Relaxed structures from a DFT study of these cases:
- an O vacancy with 2 N in place of 2 O beside it near the interface of amorphous Al2O3 on amorphous InGaZnO4
- an O vacancy near the interface of amorphous Al2O3 on amorphous InGaZnO4

They can include metastable forms and reference structures, such as a clean host or a free molecule. Learned potentials proposed many of the starting structures, and made any amorphous part.

A periodic cell (Al52Ga20In20N2O155Zn20, charge +2), relaxed in r2SCAN:
269
Lattice="11 0 0 0 11 0 0 0 25.6374" pbc="T T T"
N 10.923 9.643 0.082
Ga 8.358 3.866 0.274
O 7.498 9.498 0.268
In 2.608 3.854 0.49
O 5.771 7.141 0.618
Zn 6.851 0.274 0.687
Zn 3.507 0.51 0.716
O 9.093 5.444 1.045
O 5.788 3.223 1.135
Ga 5.685 5.253 1.063
In 3.715 7.528 1.081
O 1.494 7.568 1.119
O 3.827 5.374 1.242
In 9.234 9.197 1.285
O 0.224 0.904 1.542
Zn 10.982 2.872 1.478
Zn 1.347 9.485 1.534
O 3.274 9.737 1.537
O 9.074 2.776 1.565
In 0.038 6.097 1.571
O 3.056 2.144 1.684
O 1.026 4.359 2.212
O 5.724 0.316 2.328
Ga 5.791 2.144 2.571
O 9.586 7.569 2.59
O 8.709 10.733 2.571
O 6.388 5.546 2.838
Zn 8.382 5.814 2.939
Ga 10.383 0.318 3.082
O 4.324 7.684 3.098
O 0.401 9.719 3.382
Ga 2.879 2.026 3.492
Zn 8.874 2.88 3.501
In 4.226 9.874 3.453
O 0.949 6.662 3.628
O 7.17 2.102 3.793
O 4.609 2.719 3.901
Zn 4.999 4.732 4.004
Ga 1.371 4.817 4.021
Ga 10.711 8.029 4.014
O 2.898 0.345 4.154
O 9.337 4.592 4.205
Zn 2.831 7.115 4.221
In 7.336 10.96 4.211
In 6.036 7.361 4.357
O 10.163 1.503 4.452
O 1.686 2.987 4.454
O 5.979 9.428 4.459
O 3.2 5.22 4.564
O 7.932 6.93 5.029
Zn 1.571 10.186 4.996
O 2.903 8.803 5.094
Ga 5.706 2.466 5.532
O 6.186 4.262 5.528
O 8.781 10.071 5.489
Zn 0.149 2.944 5.714
O 10.69 8.156 5.795
O 0.857 4.933 5.907
O 6.601 0.951 5.976
In 8.303 5.003 5.96
O 5.037 6.84 6.145
In 2.794 4.079 6.432
In 9.774 0.564 6.495
O 4.131 2.354 6.596
In 8.689 8.264 6.649
O 0.835 10.768 6.704
Zn 0.302 6.552 6.779
In 3.844 8.316 6.927
O 9.688 2.647 6.984
Zn 2.72 0.952 7.118
O 1.487 2.558 7.226
O 4.126 10.417 7.296
Zn 5.664 5.428 7.398
O 9.421 6.312 7.388
O 1.745 7.704 7.62
In 6.346 10.842 7.69
O 7.431 4.457 7.786
O 7.028 8.831 7.804
Ga 0.815 9.322 7.892
O 4.017 4.534 8.049
O 8.437 0.422 8.149
In 8.08 2.566 8.495
O 6.075 1.891 8.643
Ga 4.415 2.732 8.565
O 10.112 9.045 8.597
In 0.259 3.075 8.857
Zn 8.527 5.534 9.028
O 4.185 8.348 9.039
O 3.324 1.192 9.13
Ga 3.867 10.244 9.211
O 5.945 6.13 9.289
O 1.946 9.791 9.346
O 10.947 1.122 9.529
O 9.427 3.816 9.623
Zn 2.272 7.64 9.594
In 6.293 8.17 9.666
O 5.682 10.411 9.816
O 1.74 3.921 10.011
In 9.352 10.941 10.002
Zn 1.637 0.53 10.144
Ga 10.005 7.907 10.124
O 8.335 7.083 10.22
O 4.579 3.427 10.385
Ga 4.712 5.296 10.355
O 0.519 6.954 10.392
Zn 6.105 1.294 10.561
O 8.059 1.516 10.586
O 3.223 6.433 10.775
Ga 2.918 3.003 11.179
O 9.795 9.377 11.293
In 1.303 5.383 11.608
O 2.191 1.417 11.717
In 9.183 2.874 11.691
O 3.402 9.372 11.846
Zn 7.537 6.28 11.948
O 5.451 5.941 12.032
Ga 4.24 7.522 11.999
O 5.913 8.496 11.957
O 10.924 3.818 12.16
O 5.246 1.238 12.256
O 8.109 4.534 12.391
Zn 5.032 10.341 12.388
O 2.888 4.233 12.515
O 10.162 1.163 12.756
Ga 0.981 1.311 13.082
Ga 9.827 8.898 13.079
O 8.328 7.723 13.203
Ga 2.298 9.138 13.327
Zn 4.382 4.888 13.427
O 0.579 8.252 13.433
O 3.258 7.361 13.53
Ga 5.964 2.053 13.7
O 7.822 2.217 13.804
O 0.791 5.569 13.761
Ga 6.726 8.437 13.757
Al 0.024 4.023 13.906
O 1.518 10.769 13.923
O 5.893 3.856 14.053
Al 7.784 4.082 14.064
O 6.293 10.19 14.06
O 1.015 2.638 14.333
O 9.492 9.924 14.543
Al 0.727 6.989 14.701
In 9.333 1.05 14.759
O 9.506 3.942 14.844
O 7.485 5.582 15.049
O 3.109 9.244 15.124
O 5.745 7.604 15.206
O 4.138 5.696 15.345
Al 3.697 7.525 15.321
O 5.354 1.446 15.38
O 10.25 7.24 15.609
Al 1.935 10.452 15.658
Al 6.235 10.932 15.662
Al 5.843 5.654 15.815
O 3.075 3.386 15.851
O 2.018 6.803 15.879
Al 8.697 6.467 16.026
Al 9.819 8.981 16.016
Al 1.375 2.525 16.103
Al 2.517 5.038 16.113
O 7.881 0.286 16.226
O 2.225 1.011 16.321
O 8.2 8.217 16.329
O 10.524 1.898 16.368
Al 4.611 2.748 16.405
O 0.439 9.696 16.376
O 0.723 4.264 16.453
Al 9.844 3.576 16.683
O 5.755 4.086 16.793
O 5.562 9.757 16.78
Al 6.519 8.197 16.902
O 8.102 2.824 17.203
O 8.958 5.158 17.227
O 4.01 7.693 17.284
O 6.656 6.366 17.366
Al 7.302 4.33 17.618
O 2.702 10.179 17.709
Al 7.95 1.173 17.754
Al 4.189 9.354 17.794
O 4.289 1.923 17.917
O 2.643 5.207 17.898
Al 0.942 9.622 18.084
Al 2.638 1.06 18.161
O 1.512 2.513 18.158
Al 2.678 6.916 18.174
Al 1.132 4.319 18.463
O 6.505 0.565 18.601
O 10.291 3.486 18.59
O 1.352 7.985 18.556
O 10.162 9.102 18.58
O 6.788 8.488 18.682
O 9.349 0.861 18.789
O 0.832 0.181 18.939
Al 10.916 1.81 18.851
O 0.125 5.766 18.882
Al 7.217 6.773 19.116
Al 9.479 5.047 19.243
O 7.502 4.72 19.348
Al 10.667 7.452 19.26
Al 5.126 1.514 19.438
O 8.944 6.829 19.405
O 4.6 9.364 19.566
Al 6.419 9.995 19.675
Al 9.503 10.335 19.669
O 3.357 0.895 19.896
O 3.264 6.896 19.941
O 5.858 6.333 20.22
O 1.867 4.219 20.27
O 6.01 2.777 20.438
O 7.981 10.274 20.463
Al 4.941 7.801 20.633
O 0.45 1.833 20.664
Al 6.156 4.6 20.75
O 2.156 9.694 20.749
Al 0.988 0.079 20.806
O 5.569 0.322 20.844
Al 2.994 5.395 20.927
Al 3.819 10.482 20.929
O 9.801 4.771 21.026
O 0.254 7.5 20.964
Al 2.062 7.922 21.115
O 10.427 10.315 21.14
O 6.281 8.723 21.367
Al 1.337 3.054 21.489
O 4.384 4.52 21.575
Al 6.566 1.608 21.793
Al 0.17 5.833 21.814
O 3.766 8.268 21.916
O 1.986 6.293 22.084
Al 7.54 9.675 22.05
O 8.262 2.263 22.195
Al 8.811 3.997 22.241
O 7.248 4.847 22.247
O 2.665 2.378 22.514
O 0.604 4.141 22.641
O 1.084 0.057 22.657
O 3.874 10.916 22.775
Al 4.13 3.331 22.884
O 8.965 9.144 22.9
O 6.938 0.104 22.981
Al 10.502 10.192 22.951
O 5.621 2.401 23.099
O 10.165 6.174 23.265
Al 2.457 0.793 23.358
O 5.269 6.454 23.491
Al 4.293 7.844 23.517
Al 6.79 5.765 23.704
Al 9.445 7.677 23.756
Al 5.344 10.805 23.755
Al 8.7 1.791 23.868
O 10.009 0.641 24.122
O 9.321 3.641 24.077
O 5.416 9.09 24.212
Al 0.045 4.41 24.264
O 7.804 7.169 24.283
N 10.966 8.682 24.483
O 4.084 3.496 24.645
O 2.998 7.783 24.664
Al 1.323 7.425 24.946
O 2.035 0.624 25.03
Al 5.713 2.63 24.993
O 6.785 4.633 25.106
O 5.15 0.808 25.216
O 7.497 1.969 25.151
O 0.876 5.709 25.17
Al 6.617 8.188 25.169
O 0.737 3.118 25.316
Al 0.309 0.495 25.436

A periodic cell (Al52Ga20In20N2O155Zn20, charge +3, net moment 1 μB), relaxed in r2SCAN:
269
Lattice="11 0 0 0 11 0 0 0 25.6374" pbc="T T T"
N 0.152 9.851 0.149
Ga 8.383 3.892 0.331
O 7.572 9.557 0.337
In 2.616 3.998 0.522
Zn 6.942 0.34 0.745
Zn 3.571 0.607 0.717
O 5.792 7.214 0.692
In 3.72 7.596 1.036
O 1.462 7.762 0.993
Ga 5.71 5.322 1.122
O 9.103 5.441 1.123
O 5.806 3.276 1.211
In 9.376 9.273 1.177
O 3.853 5.472 1.312
In 0.107 6.151 1.384
O 9.138 2.76 1.605
O 3.329 9.838 1.575
O 0.414 0.913 1.722
O 3.058 2.239 1.673
Zn 0.04 2.888 1.655
Zn 1.465 9.723 1.855
O 1.038 4.413 2.228
O 5.788 0.345 2.392
O 9.674 7.635 2.495
O 8.766 10.758 2.542
Ga 5.81 2.179 2.619
O 6.417 5.59 2.891
Zn 8.456 5.885 2.966
O 4.333 7.762 3.074
Ga 10.378 0.368 3.156
Ga 2.864 2.075 3.48
Zn 8.871 2.946 3.517
O 1.014 6.721 3.547
O 0.396 9.763 3.481
In 4.286 9.929 3.49
O 7.19 2.151 3.836
O 4.6 2.743 3.927
Zn 4.995 4.76 4.013
Ga 1.374 4.883 4.019
Ga 10.731 8.02 3.98
O 2.892 0.381 4.125
Zn 2.864 7.161 4.189
In 7.359 10.991 4.191
O 9.379 4.622 4.254
In 6.055 7.383 4.308
O 10.156 1.564 4.512
O 1.687 3.039 4.466
O 6.02 9.446 4.508
O 3.207 5.266 4.584
O 7.97 6.96 4.974
Zn 1.612 10.229 5.045
O 2.928 8.843 5.088
Ga 5.691 2.493 5.549
O 8.808 10.123 5.473
O 6.167 4.292 5.552
Zn 0.138 3.026 5.724
O 10.678 8.156 5.763
O 0.857 4.991 5.899
O 6.568 0.966 5.966
In 8.294 5.047 5.962
O 5.073 6.865 6.119
In 2.791 4.13 6.438
In 9.783 0.613 6.501
O 4.113 2.401 6.619
In 8.682 8.301 6.6
O 0.846 10.816 6.726
Zn 0.276 6.584 6.786
In 3.866 8.327 6.901
Zn 2.693 0.998 7.119
O 9.715 2.691 7.053
O 1.484 2.635 7.263
O 4.115 10.433 7.282
Zn 5.656 5.433 7.36
O 9.393 6.352 7.402
O 1.741 7.732 7.591
In 6.32 10.852 7.664
O 7.428 4.459 7.778
O 7.037 8.856 7.788
Ga 0.816 9.345 7.88
O 8.408 0.454 8.112
O 4.003 4.57 8.102
In 8.043 2.577 8.494
Ga 4.379 2.737 8.584
O 10.105 9.079 8.574
O 6.041 1.909 8.667
In 0.189 3.093 8.857
Zn 8.479 5.552 9.029
O 4.181 8.345 9.017
O 3.298 1.192 9.109
Ga 3.849 10.245 9.188
O 5.958 6.141 9.253
O 1.939 9.797 9.343
O 10.922 1.13 9.514
Zn 2.265 7.669 9.553
In 6.294 8.183 9.637
O 9.364 3.826 9.691
O 5.661 10.403 9.797
In 9.332 10.925 9.932
Zn 1.621 0.557 10.101
O 1.593 3.93 10.138
Ga 9.987 7.918 10.084
O 8.317 7.104 10.218
Ga 4.68 5.295 10.252
O 0.504 6.965 10.335
O 4.488 3.436 10.41
Zn 6.06 1.253 10.562
O 8.014 1.458 10.569
O 3.2 6.425 10.723
Ga 2.854 3.025 11.244
O 9.773 9.389 11.254
In 1.351 5.481 11.59
O 2.223 1.377 11.7
In 9.012 2.859 11.688
O 3.377 9.331 11.825
Zn 7.501 6.294 11.933
Ga 4.241 7.506 11.949
O 5.896 8.485 11.945
O 5.425 5.916 11.968
O 5.184 1.215 12.253
O 10.884 3.358 12.358
O 8.129 4.577 12.422
Zn 4.98 10.32 12.386
O 2.797 4.247 12.6
O 10.175 1.153 12.734
Ga 1.019 1.22 13.049
Ga 9.781 8.885 13.023
O 8.287 7.729 13.191
O 0.529 8.191 13.341
Ga 2.266 9.057 13.295
Zn 4.392 4.884 13.384
O 0.414 5.508 13.488
O 3.23 7.29 13.456
Ga 5.905 2.015 13.702
O 7.772 2.155 13.691
Ga 6.682 8.425 13.753
O 1.491 10.671 13.896
O 5.876 3.822 14.026
Al 0.065 3.897 14.131
Al 7.742 4.044 14.059
O 6.238 10.175 14.065
O 1.042 2.436 14.364
Al 0.596 6.871 14.543
O 9.494 9.953 14.474
In 9.308 1.089 14.77
O 9.412 3.721 14.847
O 7.462 5.54 15.056
O 3.073 9.164 15.105
O 5.724 7.573 15.203
O 4.117 5.645 15.324
Al 3.61 7.437 15.275
O 5.34 1.436 15.416
O 10.19 7.199 15.529
O 1.93 6.675 15.64
Al 1.904 10.38 15.638
Al 6.206 10.911 15.665
Al 5.813 5.644 15.82
O 3.072 3.331 15.875
Al 9.808 8.957 15.911
O 0.655 4.227 15.998
Al 2.454 4.978 16.047
Al 8.646 6.459 16.035
Al 1.41 2.455 16.113
O 7.861 0.28 16.205
O 2.227 0.921 16.337
O 8.194 8.232 16.291
O 0.398 9.648 16.362
O 10.521 1.842 16.467
Al 4.587 2.708 16.479
Al 9.8 3.538 16.667
O 5.72 4.074 16.818
O 5.539 9.72 16.786
Al 6.535 8.189 16.884
O 8.081 2.818 17.2
O 8.946 5.127 17.195
O 3.884 7.601 17.247
O 6.654 6.379 17.359
Al 7.274 4.319 17.627
Al 7.943 1.174 17.73
Al 4.138 9.259 17.734
O 2.666 10.086 17.726
O 2.457 5.167 17.819
O 4.221 1.875 17.997
O 1.519 2.538 18.079
Al 0.892 9.564 18.076
Al 2.587 0.972 18.182
Al 2.609 6.842 18.246
O 10.324 3.497 18.498
O 1.271 7.913 18.531
O 6.477 0.631 18.559
O 10.151 9.109 18.642
Al 10.884 1.78 18.708
Al 1.153 4.26 18.682
O 6.84 8.518 18.669
O 9.31 0.839 18.792
O 0.858 0.18 18.861
O 0.143 5.71 19.024
Al 7.224 6.801 19.129
Al 9.453 4.993 19.224
Al 10.614 7.42 19.243
O 8.938 6.766 19.256
O 7.451 4.692 19.351
Al 5.038 1.48 19.531
O 4.653 9.279 19.495
Al 6.426 10.099 19.506
Al 9.473 10.334 19.706
O 3.337 6.731 19.878
O 3.256 0.75 19.986
O 5.892 6.385 20.227
O 1.903 4.202 20.361
Al 4.73 7.671 20.406
O 0.476 1.912 20.498
O 5.923 2.76 20.504
O 7.914 10.199 20.472
Al 1.085 0.187 20.725
O 5.566 0.214 20.814
Al 6.128 4.626 20.783
O 2.093 9.603 20.9
O 9.745 4.641 20.96
Al 2.913 5.472 21.036
O 10.84 7.496 21.019
Al 3.841 10.29 21.048
O 10.46 10.447 21.12
Al 1.305 3.011 21.534
O 4.361 4.621 21.632
Al 1.343 8.173 21.678
Al 10.984 5.771 21.788
O 4.28 8.543 21.849
Al 6.6 1.671 21.852
O 7.368 8.023 21.919
O 1.792 6.424 22.025
Al 7.74 9.704 22.152
O 8.247 2.402 22.292
O 7.134 4.902 22.314
Al 8.805 4.239 22.404
O 1.115 0.444 22.537
O 2.708 2.502 22.558
O 0.516 4.108 22.674
O 3.931 10.961 22.826
O 6.974 0.141 22.943
Al 4.165 3.424 22.944
Al 10.615 10.392 22.924
O 9.681 6.052 23.001
Al 8.708 7.524 22.962
O 5.617 2.426 23.157
O 9.17 9.284 23.162
Al 2.546 0.893 23.349
N 0.751 8.901 23.319
Al 4.398 8.018 23.522
O 5.016 6.434 23.645
Al 6.583 5.796 23.774
Al 5.409 10.881 23.807
Al 8.733 1.854 23.919
O 10.068 0.718 24.168
O 9.348 3.643 24.216
O 5.576 9.171 24.239
Al 0.139 4.03 24.372
O 7.68 7.101 24.369
O 4.089 3.538 24.71
O 3.096 8.247 24.682
O 2.152 0.523 24.996
Al 1.411 8.588 25.015
Al 5.749 2.709 25.06
O 6.736 4.616 25.142
O 7.528 2.001 25.215
O 5.222 0.864 25.278
O 0.982 5.259 25.284
Al 6.689 8.244 25.265
O 0.651 2.654 25.363
Al 0.444 0.815 25.488

A periodic cell (Al52Ga20In20N2O155Zn20, charge +3, net moment 1 μB), relaxed in r2SCAN:
269
Lattice="11 0 0 0 11 0 0 0 25.6374" pbc="T T T"
Ga 8.447 3.956 0.186
N 10.786 9.252 0.226
O 7.437 9.49 0.188
In 2.596 3.938 0.493
O 5.821 7.129 0.622
Zn 3.434 0.534 0.732
Zn 6.813 0.243 0.78
O 9.128 5.548 1.012
O 5.681 3.196 1.13
Ga 5.704 5.227 1.073
In 3.773 7.545 1.097
O 1.584 7.457 1.168
O 3.861 5.397 1.252
O 0.114 0.921 1.423
In 9.024 9.082 1.379
O 9.027 2.877 1.545
Zn 1.321 9.46 1.459
O 3.229 9.739 1.518
Zn 10.93 2.927 1.641
O 2.896 2.18 1.66
In 0.017 6.149 1.664
O 1.02 4.384 2.231
O 5.628 0.325 2.349
O 8.576 10.761 2.488
Ga 5.749 2.158 2.587
O 9.501 7.553 2.717
O 6.384 5.518 2.845
Ga 10.298 0.296 2.954
Zn 8.354 5.799 2.961
O 4.317 7.693 3.118
O 0.332 9.727 3.324
Ga 2.804 2.071 3.49
Zn 8.832 2.888 3.511
In 4.167 9.884 3.465
O 0.895 6.686 3.676
O 7.137 2.101 3.773
O 4.545 2.733 3.897
Zn 4.973 4.746 4.02
O 2.825 0.37 4.091
Ga 1.341 4.841 4.064
Ga 10.674 8.077 4.071
O 9.348 4.602 4.184
Zn 2.807 7.134 4.226
In 7.267 10.972 4.206
O 10.134 1.478 4.324
In 6.016 7.367 4.396
O 1.614 3.008 4.495
O 5.93 9.431 4.461
O 3.169 5.237 4.576
Zn 1.506 10.241 4.959
O 7.883 6.891 5.096
O 2.839 8.842 5.073
O 8.734 10.057 5.427
O 6.147 4.251 5.546
Ga 5.615 2.475 5.556
Zn 0.092 3.04 5.786
O 6.504 0.948 5.949
O 0.847 4.988 5.945
O 10.678 8.227 5.85
In 8.321 4.926 5.982
O 4.975 6.861 6.157
In 9.707 0.62 6.352
In 2.757 4.128 6.487
O 4.039 2.377 6.612
O 9.421 2.737 6.698
In 8.652 8.261 6.651
O 0.793 10.834 6.683
Zn 0.284 6.599 6.824
In 3.8 8.363 6.918
Zn 2.627 0.993 7.159
O 1.381 2.632 7.296
O 4.088 10.454 7.289
Zn 5.656 5.465 7.4
O 9.416 6.321 7.389
O 1.729 7.75 7.627
In 6.327 10.873 7.688
O 7.4 4.495 7.818
O 7.03 8.877 7.822
Ga 0.783 9.368 7.866
O 8.466 0.472 8.075
O 4.02 4.553 8.079
In 8.09 2.593 8.455
O 6.074 1.912 8.615
Ga 4.408 2.748 8.585
O 10.101 9.08 8.623
In 0.337 3.134 9.039
Zn 8.52 5.564 9.027
O 4.169 8.384 9.036
O 3.3 1.228 9.135
Ga 3.85 10.277 9.199
O 5.94 6.179 9.284
O 1.922 9.831 9.326
O 10.949 1.179 9.621
O 9.447 3.824 9.583
Zn 2.273 7.679 9.602
In 6.28 8.207 9.672
O 5.666 10.449 9.811
In 9.363 10.93 9.927
O 1.86 3.972 10.071
Ga 10.022 7.922 10.147
Zn 1.639 0.529 10.192
O 8.351 7.098 10.229
Ga 4.727 5.315 10.344
O 4.633 3.439 10.405
O 0.539 6.964 10.401
O 8.077 1.513 10.546
Zn 6.123 1.326 10.55
O 3.241 6.454 10.777
Ga 2.998 3.008 11.25
O 9.811 9.407 11.294
In 1.362 5.416 11.643
O 2.222 1.433 11.743
In 9.193 2.85 11.689
O 3.408 9.38 11.834
Zn 7.57 6.281 11.943
O 5.924 8.521 11.942
O 5.482 5.961 12.025
Ga 4.262 7.538 11.991
O 10.948 3.817 12.125
O 5.248 1.265 12.244
O 8.141 4.53 12.389
Zn 5.037 10.364 12.365
O 2.926 4.242 12.573
O 10.179 1.183 12.79
Ga 1 1.316 13.095
Ga 9.844 8.921 13.075
O 8.348 7.736 13.201
Ga 2.313 9.135 13.315
Zn 4.436 4.924 13.429
O 0.596 8.25 13.427
O 3.279 7.357 13.522
Ga 5.978 2.066 13.692
Ga 6.743 8.448 13.738
O 7.836 2.216 13.792
O 0.8 5.562 13.766
Al 0.032 4.014 13.877
O 1.532 10.764 13.912
O 6.299 10.198 14.04
O 5.923 3.866 14.067
Al 7.809 4.08 14.062
O 1.022 2.643 14.346
O 9.518 9.934 14.553
Al 0.753 6.99 14.697
In 9.35 1.065 14.775
O 9.531 3.921 14.844
O 7.517 5.579 15.055
O 3.146 9.249 15.107
O 5.778 7.61 15.201
Al 3.73 7.531 15.311
O 5.366 1.451 15.369
O 4.166 5.704 15.351
O 10.279 7.233 15.607
Al 1.963 10.447 15.635
Al 6.242 10.934 15.638
Al 5.872 5.653 15.812
O 3.095 3.39 15.854
O 2.047 6.811 15.877
Al 8.728 6.468 16.025
Al 9.854 8.971 16.006
Al 1.405 2.533 16.109
Al 2.542 5.044 16.108
O 7.881 0.301 16.213
O 2.244 1.002 16.306
O 8.236 8.216 16.34
O 10.556 1.901 16.422
Al 4.635 2.755 16.397
O 0.483 9.669 16.359
O 0.743 4.274 16.474
Al 9.875 3.596 16.689
O 5.776 4.09 16.804
O 5.604 9.764 16.784
Al 6.555 8.199 16.897
O 8.122 2.832 17.2
O 8.988 5.167 17.232
O 4.052 7.696 17.282
O 6.684 6.369 17.37
Al 7.333 4.341 17.611
Al 7.951 1.181 17.736
O 2.747 10.162 17.706
Al 4.238 9.352 17.796
O 4.311 1.899 17.898
O 2.668 5.208 17.896
Al 2.658 1.042 18.132
O 1.551 2.513 18.14
Al 0.987 9.592 18.058
Al 2.723 6.914 18.161
Al 1.159 4.314 18.46
O 6.537 0.552 18.634
O 10.307 3.483 18.605
O 1.384 7.961 18.569
O 10.196 9.077 18.557
O 6.831 8.491 18.691
O 9.353 0.844 18.752
Al 10.93 1.797 18.76
O 0.872 0.179 18.866
O 0.149 5.739 18.955
Al 7.253 6.77 19.11
Al 9.497 5.022 19.304
Al 10.692 7.436 19.273
Al 5.133 1.491 19.414
O 7.529 4.71 19.351
O 8.971 6.818 19.442
O 4.657 9.361 19.582
Al 9.504 10.319 19.599
Al 6.466 9.987 19.697
O 3.398 0.857 19.89
O 3.318 6.888 19.926
O 5.897 6.332 20.222
O 1.917 4.195 20.25
O 6 2.784 20.39
O 8.032 10.222 20.497
O 0.492 1.823 20.604
Al 4.979 7.789 20.637
Al 1.053 0.093 20.709
Al 6.177 4.602 20.728
O 2.177 9.68 20.717
O 5.627 0.312 20.894
Al 3.039 5.375 20.895
Al 3.846 10.439 20.931
O 0.275 7.5 20.98
O 10.454 10.393 21.039
O 9.777 4.755 21.109
Al 2.084 7.902 21.082
O 6.327 8.69 21.418
Al 1.372 3.029 21.451
O 4.415 4.5 21.572
Al 6.53 1.671 21.719
Al 0.225 5.803 21.809
O 3.785 8.273 21.895
O 2.037 6.269 22.05
Al 7.643 9.572 22.075
O 8.219 2.18 22.247
O 7.221 4.766 22.246
Al 8.794 3.912 22.316
O 2.694 2.332 22.473
O 1.104 0.054 22.605
O 0.658 4.091 22.63
Al 10.467 10.426 22.789
O 3.899 10.871 22.763
Al 4.131 3.308 22.875
O 9.159 9.145 22.928
O 7.082 0.019 23.106
O 5.598 2.317 23.098
Al 2.494 0.759 23.324
O 10.411 6.197 23.355
O 5.267 6.434 23.505
Al 4.274 7.812 23.498
Al 6.777 5.708 23.688
Al 8.313 1.277 23.809
Al 9.496 7.603 23.802
Al 5.351 10.775 23.772
O 9.965 0.628 24.101
O 9.291 3.88 24.081
Al 0.036 4.402 24.224
O 7.803 7.152 24.167
O 5.393 9.058 24.179
O 4.05 3.468 24.63
O 2.993 7.75 24.656
N 10.847 8.266 24.917
O 1.992 0.64 24.978
Al 5.662 2.573 25.032
Al 1.403 7.185 25.013
O 6.786 4.622 25.13
Al 6.6 8.141 25.1
O 5.08 0.766 25.22
O 7.423 1.871 25.18
O 1.115 5.438 25.224
Al 0.336 1.159 25.31
O 0.535 2.949 25.279
